Relaxed structures: P42/nmc HfO2(100) on F-43m ScNiSb(110)

3 cells of HfO2(100) on 2 of ScNiSb(110), with [011] along [001]; the film is strained by −1.7% and −3.9% in the plane and +1.9% along its normal. The learned potential PET-MAD placed the film on the substrate, for up to three pairs of terminations. DFT then relaxed up to 6 Å on each side of the interface, with the rest of the substrate held and the rest of the film rigid, and the same atoms of each slab alone.

The interface (33 Hf, 22 Ni, 66 O, 22 Sb and 22 Sc atoms), relaxed in r2SCAN+rVV10:
165
Lattice="0 6.0657 0 -8.5783 0 0 0 0 56" pbc="T T F"
Sb -4.289 3.015 6.746
Sb 0 3.015 6.746
Sc -4.288 6.031 6.949
Sc 0.001 6.031 6.949
Ni -6.434 4.454 7.048
Ni -2.145 4.454 7.048
Sb -6.434 0.01 9.028
Sb -2.145 0.01 9.028
Ni -4.289 1.508 9.043
Ni 0 1.508 9.043
Sc -6.431 3.027 8.998
Sc -2.142 3.027 8.998
Sc -8.576 0.001 11.163
Sc -4.287 0.001 11.163
Sb -4.29 3.034 11.161
Sb -0.001 3.034 11.161
Ni -6.434 4.547 11.163
Ni -2.145 4.547 11.163
Sb -6.434 0 13.289
Sb -2.145 0 13.289
Ni -4.289 1.516 13.289
Ni 0 1.516 13.289
Sc -6.434 3.033 13.289
Sc -2.145 3.033 13.289
Sc -4.289 0 15.434
Sc 0 0 15.434
Sb -4.289 3.033 15.434
Sb 0 3.033 15.434
Ni -6.434 4.549 15.434
Ni -2.145 4.549 15.434
Sb -6.434 0 17.578
Sb -2.145 0 17.578
Ni -4.289 1.516 17.578
Ni 0 1.516 17.578
Sc -6.434 3.033 17.578
Sc -2.145 3.033 17.578
Sc -4.289 0 19.723
Sc 0 0 19.723
Sb -4.289 3.033 19.723
Sb 0 3.033 19.723
Ni -6.434 4.549 19.723
Ni -2.145 4.549 19.723
Sb -6.434 0 21.867
Sb -2.145 0 21.867
Ni -4.289 1.516 21.867
Ni 0 1.516 21.867
Sc -6.434 3.033 21.867
Sc -2.145 3.033 21.867
Sb -4.297 3.023 23.997
Sb -0.006 3.015 24.014
Ni -6.441 4.54 23.985
Ni -2.148 4.533 24.004
Sc -0.02 6.048 24.019
Sc -4.278 6.05 24.032
Ni -4.293 1.477 26.142
Sc -6.417 2.986 26.14
Sc -2.196 2.994 26.137
Sb -6.471 6.048 26.1
Sb -2.119 0.003 26.213
Ni -0.003 1.468 26.165
Sb -0.051 3.116 28.149
Ni -6.467 4.462 28.134
Ni -2.204 4.572 28.244
Sb -4.325 3.037 28.347
Sc -4.337 6.05 28.383
Sc -8.442 0.021 28.91
O -6.345 0.062 29.228
O -4.091 0.104 30.569
Hf -5.844 1.109 30.842
Hf -2.616 4.789 30.758
O -7.995 1.052 30.877
O -0.562 4.995 30.877
O -2.058 2.791 31.042
Hf -8.55 2.975 31.102
O -6.409 3.107 31.069
O -6.383 5.886 32.457
O -3.678 4.016 32.583
Hf -8.546 6.01 32.64
O -2.187 6.018 32.593
O -4.906 1.826 32.738
Hf -2.789 2.044 32.786
Hf -5.714 3.938 32.786
O -0.661 1.89 32.892
O -7.943 3.969 32.877
O -7.663 1.027 34.536
O -2.079 3.13 34.474
O -4.912 5.114 34.543
Hf -2.797 5.093 34.465
Hf -5.631 0.958 34.551
O -3.4 1.069 34.599
Hf -8.536 2.96 34.58
O -6.293 3.084 34.555
O -0.657 5.2 34.557
O -5.076 1.812 36.375
O -0.774 1.833 36.375
Hf -2.827 1.961 36.375
O -7.935 3.834 36.375
O -3.633 3.855 36.375
Hf -5.687 3.983 36.375
O -6.493 5.877 36.375
O -2.217 5.856 36.375
Hf -8.546 6.005 36.375
Hf -5.675 0.962 38.193
O -7.728 1.089 38.191
O -3.422 1.108 38.192
Hf -8.535 2.984 38.193
O -6.282 3.13 38.192
O -2.009 3.111 38.191
Hf -2.816 5.006 38.193
O -4.869 5.133 38.191
O -0.563 5.152 38.192
O -5.076 1.812 40.009
O -0.774 1.833 40.008
Hf -2.827 1.961 40.009
O -7.935 3.834 40.009
O -3.633 3.855 40.008
Hf -5.687 3.983 40.009
O -6.493 5.877 40.008
O -2.217 5.856 40.009
Hf -8.546 6.005 40.009
Hf -5.675 0.962 41.826
O -7.728 1.089 41.825
O -3.422 1.108 41.825
Hf -8.535 2.984 41.826
O -6.282 3.13 41.825
O -2.009 3.111 41.825
Hf -2.816 5.006 41.826
O -4.869 5.133 41.825
O -0.563 5.152 41.825
O -5.076 1.812 43.642
O -0.774 1.833 43.642
Hf -2.827 1.961 43.642
O -7.935 3.834 43.642
O -3.633 3.855 43.642
Hf -5.687 3.983 43.642
O -6.493 5.877 43.642
O -2.217 5.856 43.642
Hf -8.546 6.005 43.642
Hf -5.699 0.935 45.366
O -7.71 1.123 45.387
Hf -8.559 2.957 45.366
O -1.991 3.145 45.387
Hf -2.84 4.979 45.366
O -4.851 5.167 45.387
O -3.406 1.139 45.506
O -6.266 3.161 45.506
O -0.547 5.183 45.506
O -5.196 1.641 47.301
O -0.908 1.64 47.328
O -8.056 3.663 47.301
O -3.767 3.662 47.328
O -6.627 5.684 47.328
O -2.337 5.685 47.301
Hf -3.011 1.699 47.546
Hf -5.871 3.72 47.546
Hf -0.152 5.742 47.546
Hf -5.892 0.659 48.91
Hf -0.173 2.681 48.91
Hf -3.032 4.703 48.91
O -7.979 0.738 49.236
O -3.731 0.679 49.162
O -6.591 2.701 49.162
O -2.26 2.76 49.236
O -0.872 4.723 49.162
O -5.119 4.781 49.236

The strained slab of P42/nmc HfO2(100) alone (33 Hf and 66 O atoms), relaxed in r2SCAN+rVV10:
99
Lattice="0 6.0657 0 -8.5783 0 0 0 0 32" pbc="T T F"
O -7.977 0.72 6.79
O -3.728 0.664 6.85
O -2.258 2.743 6.79
O -5.118 4.764 6.791
O -6.587 2.687 6.851
O -0.868 4.708 6.851
Hf -5.888 0.643 7.103
Hf -0.168 2.665 7.104
Hf -3.028 4.687 7.103
Hf -3.006 1.686 8.467
Hf -5.865 3.708 8.469
Hf -0.146 5.729 8.468
O -5.19 1.629 8.706
O -0.901 1.63 8.691
O -8.049 3.651 8.706
O -3.76 3.651 8.691
O -6.62 5.673 8.691
O -2.331 5.673 8.706
O -3.406 1.119 10.507
O -6.265 3.14 10.507
O -0.547 5.163 10.507
Hf -5.695 0.915 10.635
O -7.708 1.102 10.617
Hf -8.555 2.937 10.635
O -1.989 3.124 10.618
Hf -2.836 4.959 10.634
O -4.849 5.146 10.617
O -5.074 1.793 12.368
O -0.772 1.814 12.367
Hf -2.825 1.942 12.368
O -7.933 3.815 12.368
O -3.631 3.836 12.367
Hf -5.685 3.964 12.368
O -2.215 5.837 12.368
O -6.49 5.858 12.367
Hf -8.544 5.986 12.368
Hf -5.673 0.943 14.185
O -7.726 1.071 14.184
O -3.42 1.089 14.184
Hf -8.533 2.965 14.185
O -6.28 3.111 14.184
O -2.007 3.092 14.184
Hf -2.814 4.987 14.185
O -4.867 5.114 14.184
O -0.561 5.133 14.184
O -5.074 1.793 16.001
O -0.772 1.814 16.001
Hf -2.825 1.942 16.001
O -7.933 3.815 16.001
O -3.631 3.836 16.001
Hf -5.685 3.964 16.001
O -2.215 5.837 16.001
O -6.49 5.858 16.001
Hf -8.544 5.986 16.001
Hf -5.673 0.943 17.818
O -7.726 1.071 17.817
O -3.42 1.089 17.818
Hf -8.533 2.965 17.818
O -6.28 3.111 17.818
O -2.007 3.092 17.817
Hf -2.814 4.987 17.818
O -4.867 5.114 17.817
O -0.561 5.133 17.818
O -5.074 1.793 19.635
O -0.772 1.814 19.634
Hf -2.825 1.942 19.635
O -7.933 3.815 19.635
O -3.631 3.836 19.634
Hf -5.685 3.964 19.635
O -2.215 5.837 19.635
O -6.49 5.858 19.634
Hf -8.544 5.986 19.635
Hf -5.697 0.916 21.359
O -7.708 1.104 21.38
Hf -8.557 2.938 21.359
O -1.989 3.126 21.38
Hf -2.838 4.96 21.359
O -4.849 5.148 21.38
O -3.404 1.12 21.499
O -6.264 3.142 21.499
O -0.545 5.164 21.499
O -5.194 1.622 23.294
O -0.906 1.621 23.32
O -8.054 3.644 23.294
O -3.765 3.643 23.32
O -6.625 5.665 23.32
O -2.335 5.666 23.294
Hf -3.009 1.68 23.538
Hf -5.869 3.702 23.538
Hf -0.15 5.724 23.538
Hf -5.89 0.64 24.903
Hf -0.171 2.662 24.903
Hf -3.03 4.684 24.903
O -7.976 0.719 25.228
O -3.729 0.661 25.154
O -6.589 2.683 25.154
O -2.258 2.741 25.228
O -0.87 4.705 25.154
O -5.117 4.763 25.228
